Relaxed structures: P-3m1 MgCl2(0001) on P6322 CaTa4O11(11-20)

12 cells of MgCl2(0001) on 1 of CaTa4O11(11-20), with [1-210] along [1-100]; the film is strained by −0.9% and −2.0% in the plane and +2.3% along its normal. The learned potential PET-MAD placed the film on the substrate, for up to three pairs of terminations. DFT then relaxed up to 6 Å on each side of the interface, with the rest of the substrate held and the rest of the film rigid, and the same atoms of each slab alone.

The interface (Ca12Cl96Mg48O132Ta48), relaxed in r2SCAN+rVV10:
336
Lattice="10.7429 0 0 0 12.2757 0 0 0 56" pbc="T T F"
O 1.983 4.769 7.043
O 8.697 7.563 7.104
O 2.785 1.218 7.684
O 7.842 10.995 7.744
O 8.667 4.186 8.017
O 1.931 8.107 8.035
O 5.326 0.01 8.211
Ta 8.698 6.116 8.17
Ta 1.929 6.174 8.164
Ca 1.54 2.941 8.361
O 10.681 6.133 8.471
Ca 9.132 9.335 8.49
O 7.667 1.763 8.629
O 2.982 10.507 8.653
Ta 7.121 0.006 8.804
O 10.337 1.727 8.752
O 0.325 10.58 8.788
Ta 3.526 12.258 8.799
O 6.87 6.218 8.904
O 3.664 6.14 9.03
Ta 10.719 0.029 9.465
Ta 8.74 3.124 9.663
Ta 1.848 9.158 9.681
O 1.789 0.527 9.883
O 1.652 5.329 9.923
O 8.907 11.811 9.885
O 8.924 6.783 9.989
O 10.189 4.198 10.31
O 0.397 8.047 10.291
O 4.022 0.112 10.706
O 7.52 4.226 10.654
Ta 10.678 6.1 10.728
O 3.058 8.116 10.719
O 6.646 12.14 10.692
Ta 7.062 6.22 10.801
Ta 3.285 6.057 10.933
O 8.643 1.877 11.248
O 5.243 6.164 11.188
O 1.964 10.438 11.253
O 3.452 4.225 11.402
O 7.225 8.051 11.363
O 10.72 0.056 11.451
Ta 2.003 0.028 11.873
Ta 8.716 12.262 11.878
O 2.342 1.89 12.03
O 8.379 10.402 12.008
O 1.395 6.212 12.118
Ta 5.355 12.267 12.172
O 9.559 6.038 12.271
O 5.101 1.914 12.419
O 5.634 10.356 12.434
Ta 3.578 3.072 12.942
Ca 7.159 3.143 12.916
O 7.147 5.731 12.879
O 3.589 6.582 12.937
Ca 3.574 9.15 12.921
Ta 7.166 9.179 12.928
O 7.152 0.492 12.972
O 3.57 11.773 12.974
O 5.079 4.222 13.553
O 5.664 8.054 13.553
O 1.33 0 13.728
O 9.413 0 13.728
Ta 5.371 6.138 13.83
O 2.318 4.222 13.96
O 8.425 8.054 13.96
Ta 1.932 6.138 14.075
Ta 8.811 6.138 14.075
O 5.371 0 14.525
O 8.717 4.222 14.468
O 0 6.138 14.496
O 2.026 8.054 14.468
O 3.346 1.916 14.554
O 7.397 10.359 14.554
Ta 3.439 0 14.946
Ta 7.303 0 14.946
O 7.69 1.916 15.061
O 3.053 10.359 15.061
Ta 0 0 15.191
O 4.041 6.138 15.293
O 6.702 6.138 15.293
O 10.45 1.916 15.468
O 0.293 10.359 15.468
O 1.79 0.428 16.061
Ca 1.79 3.069 16.061
Ta 8.952 3.069 16.061
O 1.79 5.71 16.061
O 8.952 6.566 16.061
Ta 1.79 9.207 16.061
Ca 8.952 9.207 16.061
O 8.952 11.848 16.061
O 10.45 4.222 16.654
O 0.293 8.054 16.654
O 4.041 0 16.829
O 6.702 0 16.829
Ta 0 6.138 16.931
O 7.69 4.222 17.062
O 3.053 8.054 17.062
Ta 3.439 6.138 17.177
Ta 7.303 6.138 17.177
O 0 0 17.627
O 3.346 4.222 17.569
O 5.371 6.138 17.597
O 7.397 8.054 17.569
O 8.717 1.916 17.655
O 2.026 10.359 17.655
Ta 1.932 0 18.047
Ta 8.811 0 18.047
O 2.318 1.916 18.162
O 8.425 10.359 18.162
Ta 5.371 0 18.292
O 1.33 6.138 18.395
O 9.413 6.138 18.395
O 5.079 1.916 18.569
O 5.664 10.359 18.569
O 7.162 0.428 19.162
Ta 3.581 3.069 19.162
Ca 7.162 3.069 19.162
O 7.162 5.71 19.162
O 3.581 6.566 19.162
Ca 3.581 9.207 19.162
Ta 7.162 9.207 19.162
O 3.581 11.848 19.162
O 5.079 4.222 19.756
O 5.664 8.054 19.756
O 1.33 0 19.93
O 9.413 0 19.93
Ta 5.371 6.138 20.033
O 2.318 4.222 20.163
O 8.425 8.054 20.163
Ta 1.932 6.138 20.278
Ta 8.811 6.138 20.278
O 10.737 6.138 20.571
O 2.007 8.088 20.618
O 5.374 12.271 20.649
O 3.297 1.951 20.724
O 8.722 4.189 20.651
O 7.45 10.322 20.729
Ta 3.407 0.049 21.133
Ta 7.332 12.221 21.137
O 7.658 1.882 21.316
O 3.079 10.383 21.264
Ta 0.004 0.001 21.478
O 6.701 6.099 21.541
O 3.995 6.171 21.533
O 0.253 10.317 21.548
O 10.47 1.957 21.567
Ca 1.697 3.089 22.055
Ca 9.027 9.185 22.076
Ta 1.734 9.251 22.144
Ta 8.998 3.025 22.184
O 1.739 5.749 22.241
O 8.966 6.529 22.242
O 1.801 0.463 22.317
O 8.95 11.826 22.325
O 4.185 0.444 22.877
O 10.414 4.25 22.931
O 0.305 8.039 22.916
O 6.582 11.821 22.899
O 7.612 4.135 23.178
O 3.085 8.14 23.173
Ta 7.444 5.98 23.397
Ta 10.726 6.147 23.431
Ta 3.258 6.304 23.394
O 3.34 4.095 23.537
O 7.298 8.156 23.488
O 2.04 10.399 23.713
O 8.757 1.922 23.821
O 5.34 6.124 23.849
O 0.004 12.256 23.79
Ta 5.364 0.005 24.294
O 1.519 6.086 24.547
O 9.181 6.214 24.544
Ta 8.889 0.103 24.589
Ta 1.806 12.123 24.616
O 5.143 2.094 24.689
O 5.519 10.183 24.683
Ta 3.643 3.098 25.024
Ta 7.015 9.161 24.976
O 8.447 10.347 24.973
O 2.236 1.875 25.078
Ca 7.293 2.923 25.164
Ca 3.307 9.407 25.228
O 6.97 0.502 25.298
O 3.771 11.823 25.285
O 6.956 5.246 25.403
O 3.74 7.058 25.396
Ta 5.339 6.144 25.811
O 9.588 0.614 26.098
O 1.323 11.274 26.07
O 4.364 4.444 26.195
O 6.368 7.815 26.183
Cl 1.186 6.484 28.44
Cl 3.013 9.572 28.413
Cl 10.1 9.587 28.432
Cl 4.752 0.406 28.526
Cl 6.546 3.434 28.523
Cl 10.093 3.421 28.532
Cl 4.788 6.491 28.514
Cl 8.319 6.505 28.502
Cl 6.542 9.66 28.541
Cl 1.145 0.439 28.557
Cl 8.252 0.393 28.603
Cl 2.909 3.398 28.575
Mg 10.124 5.487 29.848
Mg 1.146 8.556 29.78
Mg 10.108 11.636 29.829
Mg 2.925 11.677 29.841
Mg 4.723 2.408 29.948
Mg 2.901 5.461 29.896
Mg 4.771 8.62 29.908
Mg 8.361 8.579 29.865
Mg 1.125 2.394 29.976
Mg 8.341 2.398 29.967
Mg 6.604 5.482 29.956
Mg 6.534 11.674 29.986
Cl 2.965 7.548 31.203
Cl 10.145 7.535 31.238
Cl 1.178 10.568 31.208
Cl 2.954 1.394 31.348
Cl 1.142 4.486 31.309
Cl 4.745 4.503 31.273
Cl 8.352 4.474 31.321
Cl 6.542 7.562 31.272
Cl 4.702 10.633 31.29
Cl 8.353 10.589 31.304
Cl 6.507 1.447 31.368
Cl 10.101 1.372 31.357
Cl 1.167 0.396 34.405
Cl 4.748 0.396 34.405
Cl 8.329 0.396 34.405
Cl 2.957 3.465 34.405
Cl 6.538 3.465 34.405
Cl 10.119 3.465 34.405
Cl 1.167 6.533 34.405
Cl 4.748 6.533 34.405
Cl 8.329 6.533 34.405
Cl 2.957 9.602 34.405
Cl 6.538 9.602 34.405
Cl 10.119 9.602 34.405
Mg 1.167 2.445 35.798
Mg 4.748 2.445 35.798
Mg 8.329 2.445 35.798
Mg 2.957 5.514 35.798
Mg 6.538 5.514 35.798
Mg 10.119 5.514 35.798
Mg 1.167 8.583 35.798
Mg 4.748 8.583 35.798
Mg 8.329 8.583 35.798
Mg 2.957 11.652 35.798
Mg 6.538 11.652 35.798
Mg 10.119 11.652 35.798
Cl 2.957 1.424 37.187
Cl 6.538 1.424 37.187
Cl 10.119 1.424 37.187
Cl 1.166 4.493 37.187
Cl 4.747 4.493 37.187
Cl 8.328 4.493 37.187
Cl 2.957 7.562 37.187
Cl 6.538 7.562 37.187
Cl 10.119 7.562 37.187
Cl 1.166 10.631 37.187
Cl 4.747 10.631 37.187
Cl 8.328 10.631 37.187
Cl 1.167 0.396 40.385
Cl 4.748 0.396 40.385
Cl 8.329 0.396 40.385
Cl 2.957 3.465 40.385
Cl 6.538 3.465 40.385
Cl 10.119 3.465 40.385
Cl 1.167 6.533 40.385
Cl 4.748 6.533 40.385
Cl 8.329 6.533 40.385
Cl 2.957 9.602 40.385
Cl 6.538 9.602 40.385
Cl 10.119 9.602 40.385
Mg 1.167 2.445 41.777
Mg 4.748 2.445 41.777
Mg 8.329 2.445 41.777
Mg 2.957 5.514 41.777
Mg 6.538 5.514 41.777
Mg 10.119 5.514 41.777
Mg 1.167 8.583 41.777
Mg 4.748 8.583 41.777
Mg 8.329 8.583 41.777
Mg 2.957 11.652 41.777
Mg 6.538 11.652 41.777
Mg 10.119 11.652 41.777
Cl 2.957 1.424 43.167
Cl 6.538 1.424 43.167
Cl 10.119 1.424 43.167
Cl 1.166 4.493 43.167
Cl 4.747 4.493 43.167
Cl 8.328 4.493 43.167
Cl 2.957 7.562 43.167
Cl 6.538 7.562 43.167
Cl 10.119 7.562 43.167
Cl 1.166 10.631 43.167
Cl 4.747 10.631 43.167
Cl 8.328 10.631 43.167
Cl 1.17 0.418 46.254
Cl 4.751 0.418 46.254
Cl 8.332 0.418 46.254
Cl 2.96 3.487 46.254
Cl 6.542 3.487 46.254
Cl 10.122 3.487 46.254
Cl 1.17 6.556 46.254
Cl 4.751 6.556 46.254
Cl 8.332 6.556 46.254
Cl 2.96 9.625 46.254
Cl 6.542 9.625 46.254
Cl 10.122 9.625 46.254
Mg 1.168 2.467 47.636
Mg 4.749 2.467 47.636
Mg 8.33 2.467 47.636
Mg 2.959 5.536 47.636
Mg 6.54 5.536 47.636
Mg 10.121 5.536 47.636
Mg 1.168 8.605 47.636
Mg 4.749 8.605 47.636
Mg 8.33 8.605 47.636
Mg 2.959 11.674 47.636
Mg 6.54 11.674 47.636
Mg 10.121 11.674 47.636
Cl 2.961 1.447 49.031
Cl 6.542 1.447 49.031
Cl 10.123 1.447 49.031
Cl 1.17 4.516 49.031
Cl 4.751 4.516 49.031
Cl 8.332 4.516 49.031
Cl 2.961 7.585 49.031
Cl 6.542 7.585 49.031
Cl 10.123 7.585 49.031
Cl 1.17 10.654 49.031
Cl 4.751 10.654 49.031
Cl 8.332 10.654 49.031
